Cu2SBr2 (Pmmm)

The formula and the starting structure were drawn at random, so another structure may well be more stable.

We optimised the atoms and lattice with plane-wave rev-vdW-DF2 in VASP, keeping the symmetry.

Computing times, on virtual CPUs of a shared Intel Xeon server
Method | k-points | One run
rev-vdW-DF2 (VASP) | 10×10×4 | 3.3 min on 2 CPUs
r2SCAN+D4 (VASP) | 10×10×4 | 9 min on 2 CPUs
HSEsol (VASP) | 6×6×2 | 5.2 min on 16 CPUs
One run is the wall time to compute the 5-atom cell from scratch, at fixed geometry with those k-points, plus any analysis of its bands, orbitals and charges, which differs between methods.

A machine-learned potential finds that this structure, once disturbed, distorts and gains at least 70 meV per atom. The formation energy's elemental references include the Br2 molecule and the S8 molecule. The density of states is a broadened average over interpolated bands, and can be 20% or more from the value at the Fermi level itself.

The crystal is orthorhombic (Pmmm). Its primitive cell in fractional coordinates:
a, b, c = 3.668, 3.723, 9.173 Å; α, β, γ = 90°, 90°, 90°
S 0.5 0.5 0.5
Cu 0 0.5 0.3568
Cu 0 0.5 0.6432
Br 0 0 0.195
Br 0 0 0.805

At 0 K, local-orbital LDA in the program SIESTA finds it unstable against strain.

Method | Formation energy (eV/atom) | Volume per atom (Å³) | Density of states at E_F (states/eV per atom)
rev-vdW-DF2 | −0.306 | 25.06 | 0.95

It has no band gap in rev-vdW-DF2, and the states at the Fermi level are mainly Cu d, Br p and S p. Local-orbital LDA in the program SIESTA disagrees on the volume per atom, giving 22.39 Å³.